Relaxed structures: Fm-3m YN(100) on I-42d AgInS2(110)

8 cells of YN(100) on 2 of AgInS2(110), with [01-1] along [1-11]; the film is strained by +1.9% and −4.2% in the plane and +0.7% along its normal. The learned potential PET-MAD placed the film on the substrate, for up to three pairs of terminations. DFT then relaxed up to 6 Å on each side of the interface, with the rest of the substrate held and the rest of the film rigid, and the same atoms of each slab alone.

The interface (22 Ag, 22 In, 80 N, 44 S and 80 Y atoms), relaxed in r2SCAN+rVV10:
248
Lattice="6.9847 0 0 2.9049 13.3603 0 0 0 60.48" pbc="T T F"
S 2.33 0.765 7.408
S 7.275 7.445 7.408
S 4.901 4.124 7.921
S 2.861 10.804 7.921
In 5.379 6.461 8.419
In 3.339 13.141 8.419
Ag 2.694 2.942 8.457
Ag 7.639 9.622 8.457
Ag 3.2 0.148 9.683
Ag 8.145 6.828 9.683
S 5.764 0.765 9.934
In 5.97 3.222 9.94
S 3.724 7.445 9.934
In 3.93 9.902 9.94
S 1.252 4.226 10.049
S 6.197 10.906 10.049
S 2.403 0.873 12.031
In 2.472 3.355 12.018
S 4.822 4.103 11.97
Ag 4.97 6.637 12.037
S 7.348 7.553 12.031
In 7.417 10.035 12.018
S 2.782 10.783 11.97
Ag 2.93 13.317 12.037
In 3.492 0 14.094
S 5.831 0.801 14.136
Ag 5.965 3.34 14.094
S 1.37 4.209 14.052
In 1.452 6.68 14.094
S 3.791 7.481 14.136
Ag 3.925 10.02 14.094
S 6.314 10.889 14.052
S 2.339 0.801 16.129
S 7.284 7.481 16.129
In 0 0 16.172
Ag 2.472 3.34 16.172
S 4.862 4.209 16.214
In 4.945 6.68 16.172
Ag 7.417 10.02 16.172
S 2.822 10.889 16.214
Ag 3.492 0 18.25
S 5.882 0.869 18.207
In 5.965 3.34 18.25
Ag 1.452 6.68 18.25
S 3.842 7.549 18.207
In 3.925 10.02 18.25
S 1.319 4.141 18.292
S 6.264 10.821 18.292
Ag 0 0 20.327
In 2.472 3.34 20.327
S 4.811 4.141 20.285
Ag 4.945 6.68 20.327
In 7.417 10.02 20.327
S 2.772 10.821 20.285
S 2.39 0.869 20.37
S 7.334 7.549 20.37
In 3.492 0 22.405
S 5.831 0.801 22.448
Ag 5.965 3.34 22.405
S 1.37 4.209 22.363
In 1.452 6.68 22.405
S 3.791 7.481 22.448
Ag 3.925 10.02 22.405
S 6.314 10.889 22.363
S 2.277 0.868 24.347
S 7.251 7.519 24.426
S 2.538 10.851 24.364
Ag 2.524 3.448 24.54
S 4.991 4.176 24.531
In 4.943 6.645 24.495
In 2.895 13.286 24.463
Ag 7.045 10.074 24.721
Ag 3.719 0.072 26.223
In 6.414 3.319 26.391
In 3.521 9.98 26.438
S 3.725 7.536 26.49
S 6.059 0.87 26.578
Ag 8.292 6.691 26.618
S 5.757 10.985 26.677
S 1.683 4.166 26.844
S 5.13 4.358 28.214
S 9.113 10.894 28.248
S 2.538 0.688 28.389
S 6.909 7.441 28.526
In 6.878 9.81 28.542
In 3.169 2.984 28.621
Ag 3.54 6.464 28.745
Ag 3.021 13.264 28.746
N 6.703 9.786 30.837
N 3.456 3.041 30.905
Y 8.588 7.99 30.889
Y 1.799 1.346 31.02
Y 5.33 1.318 31.019
Y 5.287 4.683 30.977
N 3.379 6.367 30.969
Y 5.079 8.029 30.97
Y 4.91 11.395 31.009
Y 8.418 11.403 31.018
N 7.034 2.981 31.146
Y 1.625 4.701 31.072
N 3.34 9.614 31.14
N 3.061 13.066 31.088
N 6.921 6.247 31.241
N 6.68 12.955 31.208
N 1.858 1.338 33.45
N 5.338 1.364 33.413
N 1.755 4.673 33.426
N 5.164 4.676 33.446
Y 3.398 6.354 33.432
N 5.09 8.019 33.401
N 8.534 8.041 33.414
Y 3.24 9.681 33.413
N 8.422 11.336 33.438
N 4.909 11.366 33.408
Y 3.522 3.021 33.45
Y 7.006 3.014 33.458
Y 6.874 6.378 33.459
Y 6.749 9.696 33.452
Y 3.094 13.029 33.464
Y 6.578 13.038 33.451
Y 1.862 1.342 35.897
Y 5.354 1.342 35.897
N 3.534 3.012 35.897
N 7.027 3.012 35.897
Y 1.715 4.682 35.897
Y 5.207 4.682 35.897
N 3.388 6.352 35.897
N 6.88 6.352 35.897
Y 5.06 8.022 35.897
Y 8.553 8.022 35.897
N 3.241 9.692 35.897
N 6.733 9.692 35.897
Y 4.913 11.362 35.897
Y 8.406 11.362 35.897
N 3.094 13.032 35.897
N 6.586 13.032 35.897
N 1.862 1.342 38.358
N 5.354 1.342 38.358
Y 3.534 3.012 38.358
Y 7.027 3.012 38.358
N 1.715 4.682 38.358
N 5.207 4.682 38.358
Y 3.388 6.352 38.358
Y 6.88 6.352 38.358
N 5.06 8.022 38.358
N 8.553 8.022 38.358
Y 3.241 9.692 38.358
Y 6.733 9.692 38.358
N 4.913 11.362 38.358
N 8.406 11.362 38.358
Y 3.094 13.032 38.358
Y 6.586 13.032 38.358
Y 1.862 1.342 40.818
Y 5.354 1.342 40.818
N 3.534 3.012 40.818
N 7.027 3.012 40.818
Y 1.715 4.682 40.818
Y 5.207 4.682 40.818
N 3.388 6.352 40.818
N 6.88 6.352 40.818
Y 5.06 8.022 40.818
Y 8.553 8.022 40.818
N 3.241 9.692 40.818
N 6.733 9.692 40.818
Y 4.913 11.362 40.818
Y 8.406 11.362 40.818
N 3.094 13.032 40.818
N 6.586 13.032 40.818
N 1.862 1.342 43.278
N 5.354 1.342 43.278
Y 3.534 3.012 43.278
Y 7.027 3.012 43.278
N 1.715 4.682 43.278
N 5.207 4.682 43.278
Y 3.388 6.352 43.278
Y 6.88 6.352 43.278
N 5.06 8.022 43.278
N 8.553 8.022 43.278
Y 3.241 9.692 43.278
Y 6.733 9.692 43.278
N 4.913 11.362 43.278
N 8.406 11.362 43.278
Y 3.094 13.032 43.278
Y 6.586 13.032 43.278
Y 1.862 1.342 45.739
Y 5.354 1.342 45.739
N 3.534 3.012 45.739
N 7.027 3.012 45.739
Y 1.715 4.682 45.739
Y 5.207 4.682 45.739
N 3.388 6.352 45.739
N 6.88 6.352 45.739
Y 5.06 8.022 45.739
Y 8.553 8.022 45.739
N 3.241 9.692 45.739
N 6.733 9.692 45.739
Y 4.913 11.362 45.739
Y 8.406 11.362 45.739
N 3.094 13.032 45.739
N 6.586 13.032 45.739
N 1.862 1.342 48.199
N 5.354 1.342 48.199
Y 3.534 3.012 48.199
Y 7.027 3.012 48.199
N 1.715 4.682 48.199
N 5.207 4.682 48.199
Y 3.388 6.352 48.199
Y 6.88 6.352 48.199
N 5.06 8.022 48.199
N 8.553 8.022 48.199
Y 3.241 9.692 48.199
Y 6.733 9.692 48.199
N 4.913 11.362 48.199
N 8.406 11.362 48.199
Y 3.094 13.032 48.199
Y 6.586 13.032 48.199
Y 1.864 1.341 50.661
Y 5.356 1.341 50.661
N 3.53 3.014 50.677
N 7.022 3.014 50.677
Y 1.717 4.681 50.661
Y 5.209 4.681 50.661
N 3.383 6.354 50.677
N 6.875 6.354 50.677
Y 5.062 8.021 50.661
Y 8.555 8.021 50.661
N 3.236 9.694 50.677
N 6.728 9.694 50.677
Y 4.916 11.361 50.661
Y 8.408 11.361 50.661
N 3.089 13.034 50.677
N 6.582 13.034 50.677
N 1.858 1.341 53.015
N 5.351 1.341 53.015
N 1.711 4.682 53.015
N 5.204 4.682 53.015
N 5.057 8.022 53.015
N 8.549 8.022 53.015
N 4.91 11.362 53.015
N 8.402 11.362 53.015
Y 3.533 3.011 53.061
Y 7.026 3.011 53.061
Y 3.386 6.351 53.061
Y 6.879 6.351 53.061
Y 3.24 9.691 53.061
Y 6.732 9.691 53.061
Y 3.093 13.031 53.061
Y 6.585 13.031 53.061

The strained slab of Fm-3m YN(100) alone (80 N and 80 Y atoms), relaxed in r2SCAN+rVV10:
160
Lattice="6.9847 0 0 2.9049 13.3603 0 0 0 35.84" pbc="T T F"
Y 1.866 1.336 6.904
Y 5.36 1.335 6.904
Y 1.724 4.675 6.905
Y 5.215 4.675 6.904
Y 5.067 8.015 6.904
Y 8.56 8.015 6.904
Y 4.92 11.355 6.904
Y 8.411 11.357 6.904
N 3.533 3.01 6.951
N 7.027 3.008 6.951
N 3.387 6.35 6.951
N 6.878 6.35 6.952
N 3.24 9.689 6.952
N 6.733 9.69 6.952
N 3.094 13.03 6.952
N 6.588 13.028 6.952
N 1.864 1.339 9.29
N 5.357 1.339 9.289
Y 3.541 3.006 9.306
Y 7.033 3.006 9.306
N 1.718 4.679 9.289
N 5.21 4.679 9.289
Y 3.394 6.347 9.306
Y 6.886 6.347 9.305
N 5.063 8.019 9.29
N 8.556 8.019 9.289
Y 3.247 9.687 9.306
Y 6.74 9.687 9.305
N 4.916 11.36 9.289
N 8.408 11.36 9.29
Y 3.101 13.026 9.305
Y 6.593 13.026 9.305
Y 1.868 1.337 11.773
Y 5.36 1.337 11.773
N 3.541 3.008 11.773
N 7.033 3.008 11.773
Y 1.721 4.678 11.773
Y 5.213 4.678 11.773
N 3.394 6.348 11.773
N 6.886 6.348 11.773
Y 5.066 8.018 11.773
Y 8.559 8.018 11.773
N 3.247 9.688 11.773
N 6.739 9.688 11.773
Y 4.92 11.358 11.773
Y 8.412 11.358 11.773
N 3.1 13.028 11.773
N 6.592 13.028 11.773
N 1.868 1.337 14.233
N 5.36 1.337 14.233
Y 3.541 3.008 14.233
Y 7.033 3.008 14.233
N 1.721 4.678 14.233
N 5.213 4.678 14.233
Y 3.394 6.348 14.233
Y 6.886 6.348 14.233
N 5.066 8.018 14.233
N 8.559 8.018 14.233
Y 3.247 9.688 14.233
Y 6.739 9.688 14.233
N 4.92 11.358 14.233
N 8.412 11.358 14.233
Y 3.1 13.028 14.233
Y 6.592 13.028 14.233
Y 1.868 1.337 16.693
Y 5.36 1.337 16.693
N 3.541 3.008 16.693
N 7.033 3.008 16.693
Y 1.721 4.678 16.693
Y 5.213 4.678 16.693
N 3.394 6.348 16.693
N 6.886 6.348 16.693
Y 5.066 8.018 16.693
Y 8.559 8.018 16.693
N 3.247 9.688 16.693
N 6.739 9.688 16.693
Y 4.92 11.358 16.693
Y 8.412 11.358 16.693
N 3.1 13.028 16.693
N 6.592 13.028 16.693
N 1.868 1.337 19.154
N 5.36 1.337 19.154
Y 3.541 3.008 19.154
Y 7.033 3.008 19.154
N 1.721 4.678 19.154
N 5.213 4.678 19.154
Y 3.394 6.348 19.154
Y 6.886 6.348 19.154
N 5.066 8.018 19.154
N 8.559 8.018 19.154
Y 3.247 9.688 19.154
Y 6.739 9.688 19.154
N 4.92 11.358 19.154
N 8.412 11.358 19.154
Y 3.1 13.028 19.154
Y 6.592 13.028 19.154
Y 1.868 1.337 21.614
Y 5.36 1.337 21.614
N 3.541 3.008 21.614
N 7.033 3.008 21.614
Y 1.721 4.678 21.614
Y 5.213 4.678 21.614
N 3.394 6.348 21.614
N 6.886 6.348 21.614
Y 5.066 8.018 21.614
Y 8.559 8.018 21.614
N 3.247 9.688 21.614
N 6.739 9.688 21.614
Y 4.92 11.358 21.614
Y 8.412 11.358 21.614
N 3.1 13.028 21.614
N 6.592 13.028 21.614
N 1.868 1.337 24.074
N 5.36 1.337 24.074
Y 3.541 3.008 24.074
Y 7.033 3.008 24.074
N 1.721 4.678 24.074
N 5.213 4.678 24.074
Y 3.394 6.348 24.074
Y 6.886 6.348 24.074
N 5.066 8.018 24.074
N 8.559 8.018 24.074
Y 3.247 9.688 24.074
Y 6.739 9.688 24.074
N 4.92 11.358 24.074
N 8.412 11.358 24.074
Y 3.1 13.028 24.074
Y 6.592 13.028 24.074
Y 1.87 1.337 26.536
Y 5.362 1.337 26.536
Y 1.723 4.677 26.536
Y 5.215 4.677 26.536
Y 5.069 8.017 26.536
Y 8.561 8.017 26.536
Y 4.922 11.357 26.536
Y 8.414 11.357 26.536
N 3.536 3.01 26.552
N 7.028 3.01 26.552
N 3.389 6.35 26.552
N 6.881 6.35 26.552
N 3.242 9.69 26.552
N 6.734 9.69 26.552
N 3.095 13.03 26.552
N 6.588 13.03 26.552
N 1.864 1.337 28.89
N 5.357 1.337 28.89
Y 3.539 3.007 28.936
Y 7.032 3.007 28.936
N 1.717 4.678 28.89
N 5.21 4.678 28.89
Y 3.393 6.347 28.936
Y 6.885 6.347 28.936
N 5.063 8.018 28.89
N 8.555 8.018 28.89
Y 3.246 9.687 28.936
Y 6.738 9.687 28.936
N 4.916 11.358 28.89
N 8.408 11.358 28.89
Y 3.099 13.027 28.936
Y 6.591 13.027 28.936
